Relaxed structures: I4/mmm Ba4Sb2O(001) on F-43m InP(100)

5 cells of Ba4Sb2O(001) on 8 of InP(100), with [120] along [001]; the film is strained by +0.2% and +0.2% in the plane and +0.0% along its normal. The learned potential PET-MAD placed the film on the substrate, for up to three pairs of terminations. DFT then relaxed up to 6 Å on each side of the interface, with the rest of the substrate held and the rest of the film rigid, and the same atoms of each slab alone.

The strained slab of I4/mmm Ba4Sb2O(001) alone (60 Ba, 15 O and 30 Sb atoms), relaxed in r2SCAN+rVV10:
105
Lattice="8.3241 8.3241 0 -8.3241 8.3241 0 0 0 38.4" pbc="T T F"
Ba 0.619 2.894 7.014
Ba -4.376 4.562 7.013
Ba 2.282 7.89 7.013
Ba -2.713 9.557 7.014
Ba -1.047 14.55 7.014
Sb 3.947 4.56 7.54
Sb -1.048 6.226 7.54
Sb -6.041 7.891 7.541
Sb 5.612 9.555 7.54
Sb 0.617 11.22 7.54
O 0.618 2.896 9.635
O -4.376 4.561 9.633
O 2.283 7.89 9.633
O -2.712 9.556 9.637
O -1.047 14.55 9.634
Ba -0.216 0.398 9.965
Ba -1.881 3.728 9.963
Ba 1.448 5.393 9.964
Ba -3.545 7.058 9.965
Ba 4.778 7.058 9.963
Ba -0.215 8.723 9.963
Ba -5.21 10.388 9.966
Ba 3.114 10.387 9.964
Ba -1.88 12.053 9.966
Ba 1.45 13.717 9.962
Sb 3.946 4.559 12.602
Sb -1.049 6.224 12.602
Sb -6.043 7.888 12.602
Sb 5.611 9.553 12.602
Sb 0.616 11.218 12.602
Ba 0.616 2.894 13.202
Ba -4.378 4.559 13.202
Ba 2.281 7.888 13.202
Ba -2.713 9.553 13.202
Ba -1.049 14.548 13.202
Ba 3.946 4.559 16.102
Ba -1.048 6.224 16.102
Ba -6.043 7.888 16.102
Ba 5.611 9.553 16.102
Ba 0.616 11.218 16.102
Sb 0.616 2.894 16.701
Sb -4.378 4.559 16.701
Sb 2.281 7.888 16.701
Sb -2.713 9.553 16.701
Sb -1.049 14.548 16.701
Ba -0.216 0.397 19.209
Ba -1.881 3.726 19.209
O 3.946 4.559 19.209
Ba 1.449 5.391 19.209
O -1.048 6.224 19.209
Ba -3.546 7.056 19.209
Ba 4.778 7.056 19.209
O -6.043 7.888 19.209
Ba -0.216 8.721 19.209
O 5.611 9.553 19.209
Ba -5.21 10.386 19.209
Ba 3.114 10.386 19.209
O 0.616 11.218 19.209
Ba -1.881 12.05 19.209
Ba 1.449 13.715 19.209
Sb 0.616 2.894 21.718
Sb -4.378 4.559 21.718
Sb 2.281 7.888 21.718
Sb -2.713 9.553 21.718
Sb -1.049 14.548 21.718
Ba 3.946 4.559 22.317
Ba -1.049 6.224 22.317
Ba -6.043 7.888 22.317
Ba 5.611 9.553 22.317
Ba 0.616 11.218 22.317
Ba 0.616 2.894 25.217
Ba -4.378 4.559 25.217
Ba 2.281 7.888 25.217
Ba -2.713 9.553 25.217
Ba -1.049 14.548 25.217
Sb 3.946 4.559 25.817
Sb -1.048 6.224 25.817
Sb -6.043 7.888 25.817
Sb 5.611 9.553 25.817
Sb 0.616 11.218 25.817
Ba -0.217 0.397 28.433
Ba -1.877 3.732 28.437
Ba 1.448 5.391 28.433
Ba -3.547 7.056 28.433
Ba 4.782 7.062 28.437
Ba -0.212 8.727 28.437
Ba -5.206 10.391 28.437
Ba 3.112 10.386 28.433
Ba -1.882 12.051 28.433
Ba 1.453 13.721 28.437
O 0.624 2.9 28.768
O -4.37 4.565 28.768
O 2.289 7.895 28.768
O -2.706 9.559 28.768
O -1.041 14.554 28.768
Sb 3.951 4.562 30.848
Sb -1.043 6.227 30.848
Sb -6.037 7.892 30.848
Sb 5.616 9.556 30.848
Sb 0.622 11.221 30.848
Ba 0.622 2.897 31.41
Ba -4.372 4.562 31.41
Ba 2.287 7.891 31.41
Ba -2.708 9.556 31.41
Ba -1.043 14.551 31.41

The interface (60 Ba, 64 In, 15 O, 64 P and 30 Sb atoms), relaxed in r2SCAN+rVV10:
233
Lattice="8.3241 8.3241 0 -8.3241 8.3241 0 0 0 64" pbc="T T F"
P 0.004 6.188 6.972
P -4.158 10.35 6.972
P 4.166 10.35 6.972
P 0.004 14.512 6.972
In -1.606 6.25 8.794
In 1.602 6.253 8.805
In -5.768 10.411 8.794
In -2.56 10.415 8.805
In 2.556 10.412 8.794
In 5.764 10.415 8.805
In -1.606 14.574 8.794
In 1.603 14.577 8.805
P -2.086 4.17 10.206
P 2.081 4.167 10.203
P -6.248 8.332 10.206
P -2.081 8.329 10.203
P 2.076 8.332 10.206
P 6.243 8.329 10.203
P -2.086 12.494 10.206
P 2.081 12.491 10.203
In -0.003 0.025 11.701
In -0.002 4.137 11.697
In -4.165 4.187 11.701
In 4.159 4.187 11.701
In -4.164 8.3 11.697
In -0.003 8.349 11.701
In 4.16 8.3 11.697
In -0.002 12.461 11.697
P 0 2.081 13.165
P -4.162 6.243 13.165
P 0 6.243 13.165
P 4.162 6.243 13.165
P -4.162 10.405 13.165
P 0 10.405 13.165
P 4.162 10.405 13.165
P 0 14.567 13.165
In -2.081 2.081 14.637
In 2.081 2.081 14.637
In -6.243 6.243 14.637
In -2.081 6.243 14.637
In 2.081 6.243 14.637
In 6.243 6.243 14.637
In -2.081 10.405 14.637
In 2.081 10.405 14.637
P -2.081 4.162 16.108
P 2.081 4.162 16.108
P -6.243 8.324 16.108
P -2.081 8.324 16.108
P 2.081 8.324 16.108
P 6.243 8.324 16.108
P -2.081 12.486 16.108
P 2.081 12.486 16.108
In 0 0 17.58
In -4.162 4.162 17.58
In 0 4.162 17.58
In 4.162 4.162 17.58
In -4.162 8.324 17.58
In 0 8.324 17.58
In 4.162 8.324 17.58
In 0 12.486 17.58
P 0 2.081 19.052
P -4.162 6.243 19.052
P 0 6.243 19.052
P 4.162 6.243 19.052
P -4.162 10.405 19.052
P 0 10.405 19.052
P 4.162 10.405 19.052
P 0 14.567 19.052
In -2.081 2.081 20.523
In 2.081 2.081 20.523
In -6.243 6.243 20.523
In -2.081 6.243 20.523
In 2.081 6.243 20.523
In 6.243 6.243 20.523
In -2.081 10.405 20.523
In 2.081 10.405 20.523
P -2.081 4.162 21.994
P 2.081 4.162 21.994
P -6.243 8.324 21.994
P -2.081 8.324 21.994
P 2.081 8.324 21.994
P 6.243 8.324 21.994
P -2.081 12.486 21.994
P 2.081 12.486 21.994
In 0 0 23.466
In -4.162 4.162 23.466
In 0 4.162 23.466
In 4.162 4.162 23.466
In -4.162 8.324 23.466
In 0 8.324 23.466
In 4.162 8.324 23.466
In 0 12.486 23.466
P 0 2.081 24.938
P -4.162 6.243 24.938
P 0 6.243 24.938
P 4.162 6.243 24.938
P -4.162 10.405 24.938
P 0 10.405 24.938
P 4.162 10.405 24.938
P 0 14.567 24.938
In 2.087 6.359 26.331
In -2.052 6.139 26.422
In 6.264 10.345 26.439
In -6.256 10.379 26.428
In -2.106 10.441 26.396
In 2.084 10.483 26.377
In -2.08 14.517 26.444
In -6.285 6.3 26.48
P 1.963 4.258 27.672
P -1.973 8.328 27.802
P 2.058 8.431 27.831
P 6.405 8.269 27.908
P -1.827 4.066 28.012
P -6.343 8.387 28.036
P 1.995 12.486 27.987
P -2.315 12.432 28.051
In -4.101 7.495 28.823
In -4.026 4.718 29.007
In 4.22 7.988 29.054
In -0.162 11.663 29.073
In 0.011 7.889 29.308
In 3.724 4.392 29.449
In 0.268 4.906 29.508
In 0.005 0.615 29.746
P 3.654 6.452 30.834
P 0.331 10.058 30.956
P 1.842 3.269 31.062
P -4.029 6.126 31.184
Ba -4.684 9.134 32.106
Ba 2.365 12.239 32.291
Ba -0.955 2.39 32.468
Ba 1.104 7.262 32.528
Ba -2.439 14.205 32.794
Sb -1.074 10.638 33.043
Sb -2.442 5.747 33.182
Sb 0.715 15.784 33.239
Sb 2.352 4.009 33.433
Sb 4.101 9.23 33.362
O -2.595 14.031 35.635
Ba -5.075 6.588 35.688
Ba -1.761 8.225 35.745
Ba -3.425 11.51 35.74
Ba -0.134 4.906 35.81
Ba 3.252 6.633 35.82
Ba 6.544 8.308 35.777
Ba 1.574 9.926 35.767
Ba 4.876 11.599 35.821
Ba -0.053 13.286 35.773
Ba -6.78 9.836 35.867
O 0.741 7.405 35.977
O -0.929 2.433 36.106
O -4.247 9.061 36.131
O 2.384 12.427 36.071
Sb 2.396 4.082 38.229
Sb -2.598 5.747 38.229
Sb 4.061 9.076 38.229
Sb -0.933 10.741 38.229
Sb 0.731 15.735 38.229
Ba -0.933 2.417 38.829
Ba 5.726 5.747 38.829
Ba 0.731 7.411 38.829
Ba -4.263 9.076 38.829
Ba 2.396 12.406 38.829
Ba 2.396 4.082 41.728
Ba -2.598 5.747 41.728
Ba 4.061 9.076 41.728
Ba -0.933 10.741 41.728
Ba 0.731 15.735 41.728
Sb -0.933 2.417 42.328
Sb 5.726 5.747 42.328
Sb 0.731 7.411 42.328
Sb -4.263 9.076 42.328
Sb 2.396 12.406 42.328
Ba 1.564 1.585 44.837
O 2.396 4.082 44.837
Ba -0.101 4.914 44.837
O -2.598 5.747 44.837
Ba -5.095 6.579 44.837
Ba 3.229 6.579 44.837
Ba -1.766 8.244 44.837
Ba 6.558 8.244 44.837
O 4.061 9.076 44.837
Ba 1.564 9.909 44.837
O -0.933 10.741 44.837
Ba -3.431 11.573 44.837
Ba 4.894 11.573 44.837
Ba -0.101 13.238 44.837
O 0.731 15.735 44.837
Sb -0.933 2.417 47.345
Sb 5.726 5.747 47.345
Sb 0.731 7.411 47.345
Sb -4.263 9.076 47.345
Sb 2.396 12.406 47.345
Ba 2.396 4.082 47.944
Ba -2.598 5.747 47.944
Ba 4.061 9.076 47.944
Ba -0.933 10.741 47.944
Ba 0.731 15.735 47.944
Ba -0.933 2.417 50.844
Ba 5.726 5.747 50.844
Ba 0.731 7.411 50.844
Ba -4.263 9.076 50.844
Ba 2.396 12.406 50.844
Sb 2.396 4.082 51.444
Sb -2.598 5.747 51.444
Sb 4.061 9.076 51.444
Sb -0.933 10.741 51.444
Sb 0.731 15.735 51.444
Ba 1.568 1.59 54.064
Ba -0.102 4.915 54.059
Ba -5.097 6.579 54.059
Ba 3.233 6.585 54.064
Ba -1.762 8.25 54.064
Ba 6.557 8.244 54.059
Ba 1.563 9.909 54.059
Ba -3.432 11.574 54.059
Ba 4.898 11.579 54.064
Ba -0.097 13.244 54.064
O -0.926 2.423 54.395
O 5.733 5.753 54.395
O 0.739 7.418 54.395
O -4.255 9.082 54.395
O 2.404 12.412 54.395
Sb 2.402 4.085 56.475
Sb -2.593 5.75 56.475
Sb 4.066 9.079 56.475
Sb -0.928 10.744 56.475
Sb 0.737 15.739 56.475
Ba -0.928 2.42 57.037
Ba 5.732 5.75 57.037
Ba 0.737 7.415 57.037
Ba -4.257 9.079 57.037
Ba 2.402 12.409 57.037
